Relaxed structures from a DFT study of these cases:
- Nb (Im-3m)
- pseudomorphic Nb on Pd(111)

They can include metastable forms and reference structures, such as a clean host or a free molecule. Learned potentials proposed many of the starting structures, and made any amorphous part.

Whole layers (NbPd8, net moment 3 μB), relaxed in r2SCAN+rVV10 with the first 2 atoms held:
9
Lattice="2.7509 0 0 1.3755 2.3824 0 0 0 37.7" pbc="T T F"
Pd 1.375 0.794 2
Pd 2.751 1.588 4.246
Pd 0 0 6.487
Pd 1.375 0.794 8.736
Pd 2.751 1.588 10.984
Pd 0 0 13.235
Pd 1.375 0.794 15.505
Pd 2.751 1.588 17.82
Nb 0 0 20.06

Whole layers (NbPd8, net moment 3.1 μB), relaxed in r2SCAN+rVV10 with the first 2 atoms held:
9
Lattice="2.7509 0 0 1.3755 2.3824 0 0 0 37.7" pbc="T T F"
Pd 1.375 0.794 2
Pd 2.751 1.588 4.246
Pd 0 0 6.487
Pd 1.375 0.794 8.735
Pd 2.751 1.588 10.985
Pd 2.75 0 13.237
Pd 1.375 0.794 15.501
Pd 2.75 1.589 17.814
Nb 1.375 0.794 20.052

Whole layers (NbPd8), relaxed in PBEsol with the first 2 atoms held:
9
Lattice="2.7403 0 0 1.3701 2.3732 0 0 0 37.5545" pbc="T T F"
Pd 1.37 0.791 1.992
Pd 2.74 1.582 4.23
Pd 0 0 6.459
Pd 1.37 0.791 8.694
Pd 2.741 1.582 10.927
Pd 0 0 13.167
Pd 1.37 0.791 15.423
Pd 2.741 1.582 17.723
Nb 1.371 2.373 19.953

Whole layers (NbPd8, net moment 0.3 μB), relaxed in rev-vdW-DF2 with the first 2 atoms held:
9
Lattice="2.769 0 0 1.3845 2.3981 0 0 0 37.9481" pbc="T T F"
Pd 1.385 0.799 2.013
Pd 2.769 1.599 4.274
Pd 0 0 6.527
Pd 1.385 0.799 8.786
Pd 2.769 1.599 11.043
Pd 0 0 13.307
Pd 1.385 0.799 15.588
Pd 2.769 1.599 17.914
Nb 0 0 20.154

Whole layers (NbPd8, net moment 2.2 μB), relaxed in RPBE with the first 2 atoms held:
9
Lattice="2.8144 0 0 1.4072 2.4373 0 0 0 38.5694" pbc="T T F"
Pd 1.407 0.812 2.046
Pd 2.814 1.625 4.344
Pd 0 0 6.633
Pd 1.407 0.812 8.931
Pd 2.814 1.625 11.228
Pd 0 0 13.529
Pd 1.407 0.812 15.849
Pd 2.815 1.625 18.222
Nb 0 0 20.468

Whole layers (Nb2Pd8, net moment 2.9 μB), relaxed in r2SCAN+rVV10 with the first 2 atoms held:
10
Lattice="2.7509 0 0 1.3755 2.3824 0 0 0 37.7" pbc="T T F"
Pd 1.375 0.794 2
Pd 2.751 1.588 4.246
Pd 1.375 2.382 6.486
Pd 1.375 0.794 8.735
Pd 2.75 1.587 10.984
Pd 4.125 2.381 13.235
Pd 1.374 0.793 15.506
Pd 2.749 1.587 17.824
Nb 4.124 2.381 20.083
Nb 1.373 0.793 22.708

Whole layers (Nb2Pd8, net moment 2.8 μB), relaxed in r2SCAN+rVV10 with the first 2 atoms held:
10
Lattice="2.7509 0 0 1.3755 2.3824 0 0 0 37.7" pbc="T T F"
Pd 1.375 0.794 2
Pd 2.751 1.588 4.246
Pd 0.001 0 6.487
Pd 1.376 0.794 8.736
Pd 2.752 1.588 10.985
Pd 0.001 0 13.237
Pd 1.376 0.794 15.508
Pd 2.752 1.588 17.829
Nb 0.001 0 20.071
Nb 2.752 1.588 22.69

Whole layers (Nb2Pd8), relaxed in PBEsol with the first 2 atoms held:
10
Lattice="2.7403 0 0 1.3701 2.3732 0 0 0 37.5545" pbc="T T F"
Pd 1.37 0.791 1.992
Pd 2.74 1.582 4.23
Pd 0 0 6.46
Pd 1.37 0.791 8.693
Pd 2.741 1.582 10.928
Pd 0 0 13.17
Pd 1.37 0.791 15.426
Pd 2.741 1.582 17.734
Nb 0 0 19.968
Nb 2.741 1.582 22.567

Whole layers (Nb2Pd8, net moment 0.4 μB), relaxed in rev-vdW-DF2 with the first 2 atoms held:
10
Lattice="2.769 0 0 1.3845 2.3981 0 0 0 37.9481" pbc="T T F"
Pd 1.385 0.799 2.013
Pd 2.769 1.599 4.274
Pd 0 0 6.527
Pd 1.384 0.799 8.784
Pd 2.769 1.598 11.043
Pd 0 0 13.308
Pd 1.385 0.799 15.589
Pd 2.769 1.599 17.923
Nb 1.385 2.398 20.168
Nb 2.769 1.598 22.777

Whole layers (Nb2Pd8, net moment 2 μB), relaxed in RPBE with the first 2 atoms held:
10
Lattice="2.8144 0 0 1.4072 2.4373 0 0 0 38.5694" pbc="T T F"
Pd 1.407 0.812 2.046
Pd 2.814 1.625 4.344
Pd 0 0 6.632
Pd 1.407 0.813 8.929
Pd 2.814 1.625 11.226
Pd 2.814 0 13.528
Pd 1.407 0.812 15.848
Pd 2.814 1.625 18.229
Nb 1.407 2.437 20.485
Nb 2.814 1.624 23.11

Whole layers (Nb3Pd8, net moment 2.9 μB), relaxed in r2SCAN+rVV10 with the first 2 atoms held:
11
Lattice="2.7509 0 0 1.3755 2.3824 0 0 0 37.7" pbc="T T F"
Pd 1.375 0.794 2
Pd 2.751 1.588 4.246
Pd 1.375 2.381 6.488
Pd 1.375 0.792 8.737
Pd 2.751 1.585 10.987
Pd 1.375 2.378 13.239
Pd 1.375 0.789 15.509
Pd 2.75 1.581 17.829
Nb 1.375 2.375 20.075
Nb 2.75 1.58 22.738
Nb 1.375 2.373 25.368

Whole layers (Nb3Pd8, net moment 2.8 μB), relaxed in r2SCAN+rVV10 with the first 2 atoms held:
11
Lattice="2.7509 0 0 1.3755 2.3824 0 0 0 37.7" pbc="T T F"
Pd 1.375 0.794 2
Pd 2.751 1.588 4.246
Pd 1.376 2.38 6.486
Pd 1.376 0.79 8.734
Pd 2.751 1.583 10.983
Pd 1.375 2.376 13.234
Pd 1.373 0.79 15.502
Pd 2.746 1.586 17.82
Nb 4.12 2.373 20.067
Nb 2.741 2.327 22.64
Nb 1.363 2.314 25.178

Whole layers (Nb3Pd8), relaxed in PBEsol with the first 2 atoms held:
11
Lattice="2.7403 0 0 1.3701 2.3732 0 0 0 37.5545" pbc="T T F"
Pd 1.37 0.791 1.992
Pd 2.74 1.582 4.23
Pd 0 0 6.46
Pd 1.37 0.791 8.693
Pd 2.74 1.583 10.927
Pd 2.74 0.002 13.168
Pd 1.37 0.795 15.422
Pd 2.74 1.589 17.727
Nb 2.74 0.004 19.965
Nb 2.739 2.321 22.526
Nb 1.37 2.304 25.043

Whole layers (Nb3Pd8, net moment 0.4 μB), relaxed in rev-vdW-DF2 with the first 2 atoms held:
11
Lattice="2.769 0 0 1.3845 2.3981 0 0 0 37.9481" pbc="T T F"
Pd 1.385 0.799 2.013
Pd 2.769 1.599 4.274
Pd 1.385 2.397 6.527
Pd 1.385 0.798 8.784
Pd 2.769 1.598 11.043
Pd 1.385 2.397 13.307
Pd 1.385 0.801 15.586
Pd 2.769 1.602 17.916
Nb 1.384 2.397 20.165
Nb 2.771 2.344 22.731
Nb 1.39 2.326 25.255

Whole layers (Nb3Pd8, net moment 2 μB), relaxed in RPBE with the first 2 atoms held:
11
Lattice="2.8144 0 0 1.4072 2.4373 0 0 0 38.5694" pbc="T T F"
Pd 1.407 0.812 2.046
Pd 2.814 1.625 4.344
Pd 1.407 2.436 6.633
Pd 1.406 0.811 8.93
Pd 2.812 1.624 11.228
Pd 4.218 2.435 13.53
Pd 1.403 0.813 15.848
Pd 2.808 1.628 18.226
Nb 4.215 2.429 20.489
Nb 2.807 2.389 23.06
Nb 1.399 2.378 25.578

Whole layers (NbPd8, net moment 2.4 μB), relaxed in r2SCAN+rVV10 with the first 2 atoms held:
9
Lattice="2.7509 0 0 1.3755 2.3824 0 0 0 37.7" pbc="T T F"
Pd 1.375 0.794 2
Pd 2.751 1.588 4.246
Pd 0 0 6.484
Pd 1.375 0.794 8.732
Pd 2.751 1.588 10.982
Pd 0 0 13.253
Pd 1.375 0.794 15.558
Nb 2.751 1.588 17.829
Pd 0 0 20.082

Whole layers (NbPd8, net moment 2.4 μB), relaxed in r2SCAN+rVV10 with the first 2 atoms held:
9
Lattice="2.7509 0 0 1.3755 2.3824 0 0 0 37.7" pbc="T T F"
Pd 1.375 0.794 2
Pd 2.751 1.588 4.246
Pd 4.126 2.382 6.485
Pd 1.375 0.793 8.734
Pd 2.75 1.587 10.984
Pd 4.125 2.381 13.255
Pd 1.373 0.792 15.564
Nb 2.748 1.586 17.82
Pd 1.373 0.792 20.052

Whole layers (NbPd8), relaxed in PBEsol with the first 2 atoms held:
9
Lattice="2.7403 0 0 1.3701 2.3732 0 0 0 37.5545" pbc="T T F"
Pd 1.37 0.791 1.992
Pd 2.74 1.582 4.23
Pd 0 0 6.458
Pd 1.37 0.791 8.693
Pd 2.74 1.582 10.931
Pd 1.37 2.373 13.188
Pd 1.37 0.79 15.483
Nb 2.74 1.581 17.73
Pd 1.369 0.79 19.95

Whole layers (NbPd8), relaxed in rev-vdW-DF2 with the first 2 atoms held:
9
Lattice="2.769 0 0 1.3845 2.3981 0 0 0 37.9481" pbc="T T F"
Pd 1.385 0.799 2.013
Pd 2.769 1.599 4.274
Pd 0 0 6.525
Pd 1.384 0.799 8.784
Pd 2.769 1.599 11.044
Pd 1.384 2.398 13.325
Pd 1.384 0.799 15.645
Nb 2.769 1.598 17.903
Pd 1.384 0.799 20.135

Whole layers (NbPd8, net moment 1.7 μB), relaxed in RPBE with the first 2 atoms held:
9
Lattice="2.8144 0 0 1.4072 2.4373 0 0 0 38.5694" pbc="T T F"
Pd 1.407 0.812 2.046
Pd 2.814 1.625 4.344
Pd 4.22 2.436 6.631
Pd 1.403 0.81 8.927
Pd 2.809 1.621 11.226
Pd 4.215 2.432 13.547
Pd 1.399 0.806 15.913
Nb 2.806 1.619 18.186
Pd 1.399 0.806 20.434
